Relaxed surfaces of IrAu4Pd11Sb6Sn10 (P-3m1)

Miller indices refer to the conventional cell with roughly a = 8.2 Å, c = 11.0 Å. A slab's termination, or an adsorbate's site, needn't be the most stable one. Unless it was free, the lattice is the bulk crystal's, which may come from another functional.

A (10-10) slab (8 Au, 2 Ir, 22 Pd, 12 Sb and 20 Sn atoms), relaxed in r2SCAN with the first 32 atoms held:
64
Lattice="8.266 0 0 0 11.2792 0 0 0 27.5919" pbc="T T F"
Sn 1.993 4.21 10.802
Sn 6.273 4.21 10.802
Sb 2.158 9.825 10.897
Sb 6.108 9.825 10.897
Au 0 0 12.038
Ir 4.133 0 12.038
Pd 4.133 2.928 12.038
Pd 0 5.64 12.038
Au 4.133 5.64 12.038
Pd 4.133 8.351 12.038
Pd 0 8.463 11.989
Pd 0 2.817 12.086
Sb 2.158 1.455 13.178
Sb 6.108 1.455 13.178
Sn 1.993 7.069 13.273
Sn 6.273 7.069 13.273
Sb 4.133 9.825 14.319
Sn 0 4.308 14.424
Sn 0 9.731 14.424
Sn 4.133 4.21 14.509
Au 2.067 0 15.617
Au 6.2 0 15.617
Pd 2.024 2.817 15.593
Pd 6.242 2.817 15.593
Pd 2.067 5.64 15.617
Pd 6.2 5.64 15.617
Pd 2.109 8.463 15.641
Pd 6.157 8.463 15.641
Sn 0 7.069 16.725
Sn 4.133 1.548 16.81
Sn 4.133 6.971 16.81
Sb 0 1.455 16.915
Sb 0 9.794 7.165
Sn 4.133 9.677 7.31
Sn 0 4.174 7.517
Sn 4.133 4.362 7.557
Au 1.997 0.02 8.347
Au 6.269 0.02 8.347
Pd 2.153 2.823 8.535
Pd 6.113 2.823 8.535
Pd 2.029 5.646 8.554
Pd 6.237 5.646 8.554
Pd 1.981 8.521 8.555
Pd 6.285 8.521 8.555
Sn 4.133 7.144 9.482
Sb 4.133 1.268 9.609
Sn 0 1.506 9.575
Sn 0 7.043 9.622
Sn 2.14 4.102 18.039
Sn 6.126 4.102 18.039
Sb 1.987 9.775 18.145
Sb 6.279 9.775 18.145
Ir 0 0.028 19.053
Au 0 5.58 19.092
Pd 4.133 5.606 19.081
Pd 4.133 8.414 19.07
Pd 4.133 2.698 19.214
Pd 0 2.84 19.199
Pd 0 8.34 19.205
Au 4.133 11.209 19.191
Sb 1.947 1.299 20.317
Sb 6.319 1.299 20.317
Sn 2.14 7.007 20.257
Sn 6.126 7.007 20.257

A (10-10) slab with H added as an adsorbate (8 Au, 1 H, 2 Ir, 22 Pd, 12 Sb and 20 Sn atoms), relaxed in r2SCAN with the first 48 atoms held:
65
Lattice="8.266 0 0 0 11.2792 0 0 0 27.5919" pbc="T T F"
Sb 0 9.794 5.915
Sn 4.133 9.677 6.06
Sn 0 4.174 6.267
Sn 4.133 4.362 6.307
Au 1.997 0.02 7.097
Au 6.269 0.02 7.097
Pd 2.153 2.823 7.285
Pd 6.113 2.823 7.285
Pd 2.029 5.646 7.304
Pd 6.237 5.646 7.304
Pd 1.981 8.521 7.305
Pd 6.285 8.521 7.305
Sn 4.133 7.144 8.232
Sn 0 1.506 8.325
Sb 4.133 1.268 8.359
Sn 0 7.043 8.372
Sn 1.993 4.21 9.552
Sn 6.273 4.21 9.552
Sb 2.158 9.825 9.647
Sb 6.108 9.825 9.647
Pd 0 8.463 10.739
Au 0 0 10.788
Ir 4.133 0 10.788
Pd 0 2.817 10.836
Pd 4.133 2.928 10.788
Pd 0 5.64 10.788
Au 4.133 5.64 10.788
Pd 4.133 8.351 10.788
Sb 2.158 1.455 11.928
Sb 6.108 1.455 11.928
Sn 1.993 7.069 12.023
Sn 6.273 7.069 12.023
Sb 4.133 9.825 13.069
Sn 0 4.308 13.174
Sn 0 9.731 13.174
Sn 4.133 4.21 13.259
Pd 2.024 2.817 14.343
Pd 6.242 2.817 14.343
Au 2.067 0 14.367
Au 6.2 0 14.367
Pd 2.067 5.64 14.367
Pd 6.2 5.64 14.367
Pd 2.109 8.463 14.391
Pd 6.157 8.463 14.391
Sn 0 7.069 15.475
Sn 4.133 1.548 15.56
Sn 4.133 6.971 15.56
Sb 0 1.455 15.665
Sn 2.126 4.122 16.781
Sn 6.14 4.122 16.781
Sb 1.999 9.826 16.867
Sb 6.267 9.826 16.867
Pd 4.133 5.615 17.832
Pd 4.133 8.438 17.811
Pd 4.133 2.732 17.944
Au 0 5.601 17.865
Ir 0 0.003 17.976
Pd 0 2.834 17.953
Pd 0 8.38 17.976
Au 4.133 11.241 17.955
Sn 2.15 7.038 18.994
Sn 6.116 7.038 18.994
Sb 1.973 1.366 19.109
Sb 6.293 1.366 19.109
H 0 10.171 19.185

A (10-10) slab with H added as an adsorbate (8 Au, 1 H, 2 Ir, 22 Pd, 12 Sb and 20 Sn atoms), relaxed in r2SCAN with the first 48 atoms held:
65
Lattice="8.266 0 0 0 11.2792 0 0 0 27.5919" pbc="T T F"
Sb 1.947 1.299 6.025
Sb 6.319 1.299 6.025
Sn 2.14 7.007 6.084
Sn 6.126 7.007 6.084
Pd 4.133 2.698 7.128
Pd 0 2.84 7.143
Pd 0 8.34 7.137
Au 4.133 11.209 7.151
Ir 0 0.028 7.289
Au 0 5.58 7.25
Pd 4.133 5.606 7.26
Pd 4.133 8.414 7.271
Sb 1.987 9.775 8.197
Sb 6.279 9.775 8.197
Sn 2.14 4.102 8.303
Sn 6.126 4.102 8.303
Sb 0 1.455 9.427
Sn 4.133 1.548 9.532
Sn 4.133 6.971 9.532
Sn 0 7.069 9.617
Au 2.067 0 10.725
Au 6.2 0 10.725
Pd 2.024 2.817 10.749
Pd 6.242 2.817 10.749
Pd 2.067 5.64 10.725
Pd 6.2 5.64 10.725
Pd 2.109 8.463 10.701
Pd 6.157 8.463 10.701
Sn 4.133 4.21 11.833
Sn 0 4.308 11.918
Sn 0 9.731 11.918
Sb 4.133 9.825 12.023
Sn 1.993 7.069 13.069
Sn 6.273 7.069 13.069
Sb 2.158 1.455 13.164
Sb 6.108 1.455 13.164
Au 0 0 14.304
Ir 4.133 0 14.304
Pd 0 2.817 14.256
Pd 4.133 2.928 14.304
Pd 0 5.64 14.304
Au 4.133 5.64 14.304
Pd 4.133 8.351 14.304
Pd 0 8.463 14.353
Sb 2.158 9.825 15.445
Sb 6.108 9.825 15.445
Sn 1.993 4.21 15.54
Sn 6.273 4.21 15.54
Sb 4.117 1.297 16.718
Sn 8.225 7.044 16.69
Sn 0.004 1.544 16.76
Sn 4.162 7.154 16.837
Pd 6.096 2.838 17.82
Pd 2.154 2.855 17.816
Pd 6.237 5.647 17.802
Pd 6.287 8.551 17.803
Pd 2.001 5.672 17.869
Pd 1.98 8.492 17.857
Au 1.984 0.023 17.987
Au 6.274 0.062 17.976
Sn 4.133 4.391 18.818
Sn 8.245 4.158 18.877
H 1.935 7.121 18.896
Sn 4.153 9.74 19.035
Sb 8.244 9.832 19.194

A (10-10) slab with S added as an adsorbate (8 Au, 2 Ir, 22 Pd, 1 S, 12 Sb and 20 Sn atoms), relaxed in r2SCAN with the first 48 atoms held:
65
Lattice="8.266 0 0 0 11.2792 0 0 0 27.5919" pbc="T T F"
Sb 0 9.794 5.915
Sn 4.133 9.677 6.06
Sn 0 4.174 6.267
Sn 4.133 4.362 6.307
Au 1.997 0.02 7.097
Au 6.269 0.02 7.097
Pd 2.153 2.823 7.285
Pd 6.113 2.823 7.285
Pd 2.029 5.646 7.304
Pd 6.237 5.646 7.304
Pd 1.981 8.521 7.305
Pd 6.285 8.521 7.305
Sn 4.133 7.144 8.232
Sn 0 1.506 8.325
Sb 4.133 1.268 8.359
Sn 0 7.043 8.372
Sn 1.993 4.21 9.552
Sn 6.273 4.21 9.552
Sb 2.158 9.825 9.647
Sb 6.108 9.825 9.647
Pd 0 8.463 10.739
Au 0 0 10.788
Ir 4.133 0 10.788
Pd 0 2.817 10.836
Pd 4.133 2.928 10.788
Pd 0 5.64 10.788
Au 4.133 5.64 10.788
Pd 4.133 8.351 10.788
Sb 2.158 1.455 11.928
Sb 6.108 1.455 11.928
Sn 1.993 7.069 12.023
Sn 6.273 7.069 12.023
Sb 4.133 9.825 13.069
Sn 0 4.308 13.174
Sn 0 9.731 13.174
Sn 4.133 4.21 13.259
Pd 2.024 2.817 14.343
Pd 6.242 2.817 14.343
Au 2.067 0 14.367
Au 6.2 0 14.367
Pd 2.067 5.64 14.367
Pd 6.2 5.64 14.367
Pd 2.109 8.463 14.391
Pd 6.157 8.463 14.391
Sn 0 7.069 15.475
Sn 4.133 1.548 15.56
Sn 4.133 6.971 15.56
Sb 0 1.455 15.665
Sn 6.116 4.233 16.717
Sn 2.11 3.995 16.798
Sb 6.312 9.766 16.829
Sb 2.013 9.716 16.866
Ir 0.098 0.003 17.827
Au 0.075 5.571 17.838
Pd 4.055 5.597 17.836
Pd 4.189 8.399 17.814
Pd 4.185 2.736 18.015
Pd 8.145 2.839 17.986
Pd 8.249 8.323 17.952
Au 4.142 11.198 17.975
Sb 1.964 1.384 19.014
Sn 6.13 6.932 18.984
Sn 2.141 7.089 19.038
Sb 6.382 0.402 19.49
S 6.172 2.828 19.491

A (10-10) slab with S added as an adsorbate (8 Au, 2 Ir, 22 Pd, 1 S, 12 Sb and 20 Sn atoms), relaxed in r2SCAN with the first 48 atoms held:
65
Lattice="8.266 0 0 0 11.2792 0 0 0 27.5919" pbc="T T F"
Sb 1.947 1.299 6.025
Sb 6.319 1.299 6.025
Sn 2.14 7.007 6.084
Sn 6.126 7.007 6.084
Pd 4.133 2.698 7.128
Pd 0 2.84 7.143
Pd 0 8.34 7.137
Au 4.133 11.209 7.151
Ir 0 0.028 7.289
Au 0 5.58 7.25
Pd 4.133 5.606 7.26
Pd 4.133 8.414 7.271
Sb 1.987 9.775 8.197
Sb 6.279 9.775 8.197
Sn 2.14 4.102 8.303
Sn 6.126 4.102 8.303
Sb 0 1.455 9.427
Sn 4.133 1.548 9.532
Sn 4.133 6.971 9.532
Sn 0 7.069 9.617
Au 2.067 0 10.725
Au 6.2 0 10.725
Pd 2.024 2.817 10.749
Pd 6.242 2.817 10.749
Pd 2.067 5.64 10.725
Pd 6.2 5.64 10.725
Pd 2.109 8.463 10.701
Pd 6.157 8.463 10.701
Sn 4.133 4.21 11.833
Sn 0 4.308 11.918
Sn 0 9.731 11.918
Sb 4.133 9.825 12.023
Sn 1.993 7.069 13.069
Sn 6.273 7.069 13.069
Sb 2.158 1.455 13.164
Sb 6.108 1.455 13.164
Au 0 0 14.304
Ir 4.133 0 14.304
Pd 0 2.817 14.256
Pd 4.133 2.928 14.304
Pd 0 5.64 14.304
Au 4.133 5.64 14.304
Pd 4.133 8.351 14.304
Pd 0 8.463 14.353
Sb 2.158 9.825 15.445
Sb 6.108 9.825 15.445
Sn 1.993 4.21 15.54
Sn 6.273 4.21 15.54
Sb 4.13 1.288 16.719
Sn 0.059 6.96 16.7
Sn 8.184 1.491 16.761
Sn 4.069 7.134 16.809
Pd 6.373 8.518 17.684
Pd 2.111 2.802 17.779
Pd 6.091 2.82 17.807
Pd 2.05 5.608 17.835
Au 1.951 0.037 17.892
Pd 6.164 5.643 17.892
Pd 1.976 8.533 17.859
Au 6.147 0.008 18.076
Sn 8.251 4.143 18.853
Sn 4.101 4.277 18.897
Sb 8.261 9.876 19.154
Sn 4.211 9.296 19.308
S 5.844 7.273 19.694

A (10-10) slab with S added as an adsorbate (8 Au, 2 Ir, 22 Pd, 1 S, 12 Sb and 20 Sn atoms), relaxed in r2SCAN with the first 48 atoms held:
65
Lattice="8.266 0 0 0 11.2792 0 0 0 27.5919" pbc="T T F"
Sb 1.947 1.299 6.025
Sb 6.319 1.299 6.025
Sn 2.14 7.007 6.084
Sn 6.126 7.007 6.084
Pd 4.133 2.698 7.128
Pd 0 2.84 7.143
Pd 0 8.34 7.137
Au 4.133 11.209 7.151
Ir 0 0.028 7.289
Au 0 5.58 7.25
Pd 4.133 5.606 7.26
Pd 4.133 8.414 7.271
Sb 1.987 9.775 8.197
Sb 6.279 9.775 8.197
Sn 2.14 4.102 8.303
Sn 6.126 4.102 8.303
Sb 0 1.455 9.427
Sn 4.133 1.548 9.532
Sn 4.133 6.971 9.532
Sn 0 7.069 9.617
Au 2.067 0 10.725
Au 6.2 0 10.725
Pd 2.024 2.817 10.749
Pd 6.242 2.817 10.749
Pd 2.067 5.64 10.725
Pd 6.2 5.64 10.725
Pd 2.109 8.463 10.701
Pd 6.157 8.463 10.701
Sn 4.133 4.21 11.833
Sn 0 4.308 11.918
Sn 0 9.731 11.918
Sb 4.133 9.825 12.023
Sn 1.993 7.069 13.069
Sn 6.273 7.069 13.069
Sb 2.158 1.455 13.164
Sb 6.108 1.455 13.164
Au 0 0 14.304
Ir 4.133 0 14.304
Pd 0 2.817 14.256
Pd 4.133 2.928 14.304
Pd 0 5.64 14.304
Au 4.133 5.64 14.304
Pd 4.133 8.351 14.304
Pd 0 8.463 14.353
Sb 2.158 9.825 15.445
Sb 6.108 9.825 15.445
Sn 1.993 4.21 15.54
Sn 6.273 4.21 15.54
Sb 4.236 1.29 16.702
Sn 0.06 7.073 16.683
Sn 8.264 1.523 16.761
Sn 4.027 7.071 16.82
Pd 6.108 8.498 17.664
Pd 2.242 2.8 17.781
Pd 6.122 2.824 17.819
Pd 1.97 5.607 17.829
Au 2.031 0.033 17.856
Pd 6.416 5.635 17.948
Pd 1.975 8.555 17.874
Au 6.369 11.271 18.096
Sn 4.163 4.424 18.754
Sn 0.059 3.998 18.942
Sn 4.108 9.808 19.059
Sb 8.132 9.384 19.323
S 6.576 7.341 19.715

A (10-10) slab (8 Au, 2 Ir, 22 Pd, 12 Sb and 20 Sn atoms), relaxed in r2SCAN with the first 48 atoms held:
64
Lattice="8.266 0 0 0 11.2792 0 0 0 27.5919" pbc="T T F"
Sb 1.947 1.299 6.025
Sb 6.319 1.299 6.025
Sn 2.14 7.007 6.084
Sn 6.126 7.007 6.084
Pd 4.133 2.698 7.128
Pd 0 2.84 7.143
Pd 0 8.34 7.137
Au 4.133 11.209 7.151
Ir 0 0.028 7.289
Au 0 5.58 7.25
Pd 4.133 5.606 7.26
Pd 4.133 8.414 7.271
Sb 1.987 9.775 8.197
Sb 6.279 9.775 8.197
Sn 2.14 4.102 8.303
Sn 6.126 4.102 8.303
Sb 0 1.455 9.427
Sn 4.133 1.548 9.532
Sn 4.133 6.971 9.532
Sn 0 7.069 9.617
Au 2.067 0 10.725
Au 6.2 0 10.725
Pd 2.024 2.817 10.749
Pd 6.242 2.817 10.749
Pd 2.067 5.64 10.725
Pd 6.2 5.64 10.725
Pd 2.109 8.463 10.701
Pd 6.157 8.463 10.701
Sn 4.133 4.21 11.833
Sn 0 4.308 11.918
Sn 0 9.731 11.918
Sb 4.133 9.825 12.023
Sn 1.993 7.069 13.069
Sn 6.273 7.069 13.069
Sb 2.158 1.455 13.164
Sb 6.108 1.455 13.164
Au 0 0 14.304
Ir 4.133 0 14.304
Pd 0 2.817 14.256
Pd 4.133 2.928 14.304
Pd 0 5.64 14.304
Au 4.133 5.64 14.304
Pd 4.133 8.351 14.304
Pd 0 8.463 14.353
Sb 2.158 9.825 15.445
Sb 6.108 9.825 15.445
Sn 1.993 4.21 15.54
Sn 6.273 4.21 15.54
Sb 4.136 1.257 16.731
Sn 0.004 7.051 16.706
Sn 0.003 1.525 16.774
Sn 4.137 7.128 16.872
Pd 2.184 2.825 17.807
Pd 6.09 2.824 17.808
Pd 2.001 5.639 17.798
Pd 6.274 5.639 17.797
Pd 1.988 8.522 17.785
Pd 6.287 8.522 17.785
Au 1.993 0.025 17.998
Au 6.279 0.025 17.998
Sn 4.137 4.417 18.803
Sn 0.004 4.125 18.859
Sn 4.137 9.662 19.037
Sb 0.004 9.781 19.182

A (10-10) slab (8 Au, 2 Ir, 22 Pd, 12 Sb and 20 Sn atoms), relaxed in HSE06+D4 with the first 48 atoms held:
64
Lattice="8.266 0 0 0 11.2792 0 0 0 27.5919" pbc="T T F"
Sb 0 9.794 5.915
Sn 4.133 9.677 6.06
Sn 0 4.174 6.267
Sn 4.133 4.362 6.307
Au 1.997 0.02 7.097
Au 6.269 0.02 7.097
Pd 2.153 2.823 7.285
Pd 6.113 2.823 7.285
Pd 2.029 5.646 7.304
Pd 6.237 5.646 7.304
Pd 1.981 8.521 7.305
Pd 6.285 8.521 7.305
Sn 4.133 7.144 8.232
Sn 0 1.506 8.325
Sb 4.133 1.268 8.359
Sn 0 7.043 8.372
Sn 1.993 4.21 9.552
Sn 6.273 4.21 9.552
Sb 2.158 9.825 9.647
Sb 6.108 9.825 9.647
Pd 0 8.463 10.739
Au 0 0 10.788
Ir 4.133 0 10.788
Pd 0 2.817 10.836
Pd 4.133 2.928 10.788
Pd 0 5.64 10.788
Au 4.133 5.64 10.788
Pd 4.133 8.351 10.788
Sb 2.158 1.455 11.928
Sb 6.108 1.455 11.928
Sn 1.993 7.069 12.023
Sn 6.273 7.069 12.023
Sb 4.133 9.825 13.069
Sn 0 4.308 13.174
Sn 0 9.731 13.174
Sn 4.133 4.21 13.259
Pd 2.024 2.817 14.343
Pd 6.242 2.817 14.343
Au 2.067 0 14.367
Au 6.2 0 14.367
Pd 2.067 5.64 14.367
Pd 6.2 5.64 14.367
Pd 2.109 8.463 14.391
Pd 6.157 8.463 14.391
Sn 0 7.069 15.475
Sn 4.133 1.548 15.56
Sn 4.133 6.971 15.56
Sb 0 1.455 15.665
Sn 2.147 4.08 16.745
Sn 6.119 4.08 16.745
Sb 1.983 9.799 16.836
Sb 6.283 9.799 16.836
Pd 4.133 8.448 17.74
Ir 0 0.021 17.757
Au 0 5.564 17.77
Pd 4.133 5.591 17.78
Pd 4.133 2.695 17.943
Pd 0 2.84 17.906
Pd 0 8.36 17.877
Au 4.133 11.21 17.878
Sn 2.139 7.036 18.852
Sn 6.127 7.036 18.852
Sb 1.955 1.295 18.955
Sb 6.312 1.295 18.955

A (10-10) slab with H added as an adsorbate (8 Au, 1 H, 2 Ir, 22 Pd, 12 Sb and 20 Sn atoms), relaxed in HSE06+D4 with the first 48 atoms held:
65
Lattice="8.266 0 0 0 11.2792 0 0 0 27.5919" pbc="T T F"
Sb 0 9.794 5.915
Sn 4.133 9.677 6.06
Sn 0 4.174 6.267
Sn 4.133 4.362 6.307
Au 1.997 0.02 7.097
Au 6.269 0.02 7.097
Pd 2.153 2.823 7.285
Pd 6.113 2.823 7.285
Pd 2.029 5.646 7.304
Pd 6.237 5.646 7.304
Pd 1.981 8.521 7.305
Pd 6.285 8.521 7.305
Sn 4.133 7.144 8.232
Sn 0 1.506 8.325
Sb 4.133 1.268 8.359
Sn 0 7.043 8.372
Sn 1.993 4.21 9.552
Sn 6.273 4.21 9.552
Sb 2.158 9.825 9.647
Sb 6.108 9.825 9.647
Pd 0 8.463 10.739
Au 0 0 10.788
Ir 4.133 0 10.788
Pd 0 2.817 10.836
Pd 4.133 2.928 10.788
Pd 0 5.64 10.788
Au 4.133 5.64 10.788
Pd 4.133 8.351 10.788
Sb 2.158 1.455 11.928
Sb 6.108 1.455 11.928
Sn 1.993 7.069 12.023
Sn 6.273 7.069 12.023
Sb 4.133 9.825 13.069
Sn 0 4.308 13.174
Sn 0 9.731 13.174
Sn 4.133 4.21 13.259
Pd 2.024 2.817 14.343
Pd 6.242 2.817 14.343
Au 2.067 0 14.367
Au 6.2 0 14.367
Pd 2.067 5.64 14.367
Pd 6.2 5.64 14.367
Pd 2.109 8.463 14.391
Pd 6.157 8.463 14.391
Sn 0 7.069 15.475
Sn 4.133 1.548 15.56
Sn 4.133 6.971 15.56
Sb 0 1.455 15.665
Sn 2.13 4.09 16.736
Sn 6.136 4.09 16.736
Sb 1.992 9.878 16.812
Sb 6.274 9.878 16.812
Pd 4.133 8.485 17.712
Au 0 5.586 17.781
Pd 4.133 5.598 17.776
Ir 0 0.017 17.917
Pd 4.133 2.731 17.918
Pd 0 2.841 17.923
Pd 0 8.407 17.863
Au 4.133 11.249 17.896
Sn 2.147 7.073 18.804
Sn 6.119 7.073 18.804
Sb 1.978 1.356 19.012
Sb 6.288 1.356 19.012
H 0 10.285 19.194

A (10-10) slab (8 Au, 2 Ir, 22 Pd, 12 Sb and 20 Sn atoms), relaxed in HSE06+D4 with the first 48 atoms held:
64
Lattice="8.266 0 0 0 11.2792 0 0 0 27.5919" pbc="T T F"
Sb 1.947 1.299 6.025
Sb 6.319 1.299 6.025
Sn 2.14 7.007 6.084
Sn 6.126 7.007 6.084
Pd 4.133 2.698 7.128
Pd 0 2.84 7.143
Pd 0 8.34 7.137
Au 4.133 11.209 7.151
Ir 0 0.028 7.289
Au 0 5.58 7.25
Pd 4.133 5.606 7.26
Pd 4.133 8.414 7.271
Sb 1.987 9.775 8.197
Sb 6.279 9.775 8.197
Sn 2.14 4.102 8.303
Sn 6.126 4.102 8.303
Sb 0 1.455 9.427
Sn 4.133 1.548 9.532
Sn 4.133 6.971 9.532
Sn 0 7.069 9.617
Au 2.067 0 10.725
Au 6.2 0 10.725
Pd 2.024 2.817 10.749
Pd 6.242 2.817 10.749
Pd 2.067 5.64 10.725
Pd 6.2 5.64 10.725
Pd 2.109 8.463 10.701
Pd 6.157 8.463 10.701
Sn 4.133 4.21 11.833
Sn 0 4.308 11.918
Sn 0 9.731 11.918
Sb 4.133 9.825 12.023
Sn 1.993 7.069 13.069
Sn 6.273 7.069 13.069
Sb 2.158 1.455 13.164
Sb 6.108 1.455 13.164
Au 0 0 14.304
Ir 4.133 0 14.304
Pd 0 2.817 14.256
Pd 4.133 2.928 14.304
Pd 0 5.64 14.304
Au 4.133 5.64 14.304
Pd 4.133 8.351 14.304
Pd 0 8.463 14.353
Sb 2.158 9.825 15.445
Sb 6.108 9.825 15.445
Sn 1.993 4.21 15.54
Sn 6.273 4.21 15.54
Sb 4.133 1.245 16.666
Sn 0 1.472 16.721
Sn 0 7.053 16.667
Sn 4.133 7.158 16.791
Pd 2.174 2.784 17.736
Pd 6.092 2.784 17.736
Pd 2.017 5.659 17.736
Pd 6.249 5.659 17.736
Pd 1.963 8.511 17.738
Pd 6.303 8.511 17.738
Au 2.012 0.002 17.911
Au 6.254 0.002 17.911
Sn 0 4.129 18.641
Sn 4.133 4.367 18.586
Sn 4.133 9.621 18.92
Sb 0 9.814 19.077

A (10-10) slab with S added as an adsorbate (8 Au, 2 Ir, 22 Pd, 1 S, 12 Sb and 20 Sn atoms), relaxed in HSE06+D4 with the first 48 atoms held:
65
Lattice="8.266 0 0 0 11.2792 0 0 0 27.5919" pbc="T T F"
Sb 1.947 1.299 6.025
Sb 6.319 1.299 6.025
Sn 2.14 7.007 6.084
Sn 6.126 7.007 6.084
Pd 4.133 2.698 7.128
Pd 0 2.84 7.143
Pd 0 8.34 7.137
Au 4.133 11.209 7.151
Ir 0 0.028 7.289
Au 0 5.58 7.25
Pd 4.133 5.606 7.26
Pd 4.133 8.414 7.271
Sb 1.987 9.775 8.197
Sb 6.279 9.775 8.197
Sn 2.14 4.102 8.303
Sn 6.126 4.102 8.303
Sb 0 1.455 9.427
Sn 4.133 1.548 9.532
Sn 4.133 6.971 9.532
Sn 0 7.069 9.617
Au 2.067 0 10.725
Au 6.2 0 10.725
Pd 2.024 2.817 10.749
Pd 6.242 2.817 10.749
Pd 2.067 5.64 10.725
Pd 6.2 5.64 10.725
Pd 2.109 8.463 10.701
Pd 6.157 8.463 10.701
Sn 4.133 4.21 11.833
Sn 0 4.308 11.918
Sn 0 9.731 11.918
Sb 4.133 9.825 12.023
Sn 1.993 7.069 13.069
Sn 6.273 7.069 13.069
Sb 2.158 1.455 13.164
Sb 6.108 1.455 13.164
Au 0 0 14.304
Ir 4.133 0 14.304
Pd 0 2.817 14.256
Pd 4.133 2.928 14.304
Pd 0 5.64 14.304
Au 4.133 5.64 14.304
Pd 4.133 8.351 14.304
Pd 0 8.463 14.353
Sb 2.158 9.825 15.445
Sb 6.108 9.825 15.445
Sn 1.993 4.21 15.54
Sn 6.273 4.21 15.54
Sb 4.133 1.291 16.649
Sn 0.077 6.991 16.646
Sn 8.188 1.441 16.734
Sn 4.063 7.161 16.749
Pd 6.374 8.502 17.624
Pd 2.117 2.781 17.727
Au 2.005 0.026 17.836
Pd 6.097 2.776 17.753
Pd 2.048 5.633 17.78
Pd 6.188 5.66 17.78
Pd 1.954 8.533 17.819
Au 6.104 11.264 18.006
Sn 8.248 4.147 18.672
Sn 4.123 4.296 18.676
Sb 8.248 9.909 19.043
Sn 4.208 9.245 19.218
S 5.837 7.251 19.612

A (10-10) slab with S added as an adsorbate (8 Au, 2 Ir, 22 Pd, 1 S, 12 Sb and 20 Sn atoms), relaxed in HSE06+D4 with the first 48 atoms held:
65
Lattice="8.266 0 0 0 11.2792 0 0 0 27.5919" pbc="T T F"
Sb 1.947 1.299 6.025
Sb 6.319 1.299 6.025
Sn 2.14 7.007 6.084
Sn 6.126 7.007 6.084
Pd 4.133 2.698 7.128
Pd 0 2.84 7.143
Pd 0 8.34 7.137
Au 4.133 11.209 7.151
Ir 0 0.028 7.289
Au 0 5.58 7.25
Pd 4.133 5.606 7.26
Pd 4.133 8.414 7.271
Sb 1.987 9.775 8.197
Sb 6.279 9.775 8.197
Sn 2.14 4.102 8.303
Sn 6.126 4.102 8.303
Sb 0 1.455 9.427
Sn 4.133 1.548 9.532
Sn 4.133 6.971 9.532
Sn 0 7.069 9.617
Au 2.067 0 10.725
Au 6.2 0 10.725
Pd 2.024 2.817 10.749
Pd 6.242 2.817 10.749
Pd 2.067 5.64 10.725
Pd 6.2 5.64 10.725
Pd 2.109 8.463 10.701
Pd 6.157 8.463 10.701
Sn 4.133 4.21 11.833
Sn 0 4.308 11.918
Sn 0 9.731 11.918
Sb 4.133 9.825 12.023
Sn 1.993 7.069 13.069
Sn 6.273 7.069 13.069
Sb 2.158 1.455 13.164
Sb 6.108 1.455 13.164
Au 0 0 14.304
Ir 4.133 0 14.304
Pd 0 2.817 14.256
Pd 4.133 2.928 14.304
Pd 0 5.64 14.304
Au 4.133 5.64 14.304
Pd 4.133 8.351 14.304
Pd 0 8.463 14.353
Sb 2.158 9.825 15.445
Sb 6.108 9.825 15.445
Sn 1.993 4.21 15.54
Sn 6.273 4.21 15.54
Sn 0.08 7.088 16.637
Sb 4.235 1.24 16.662
Sn 8.263 1.515 16.694
Sn 4.012 7.105 16.754
Pd 6.118 8.471 17.596
Pd 2.275 2.769 17.716
Au 1.977 0.02 17.794
Pd 6.112 2.77 17.759
Pd 1.977 5.624 17.785
Pd 6.431 5.634 17.838
Pd 1.973 8.543 17.836
Au 6.412 11.242 18.028
Sn 4.184 4.429 18.55
Sn 0.064 3.98 18.75
Sn 4.12 9.803 18.923
Sb 8.128 9.341 19.244
S 6.604 7.31 19.618
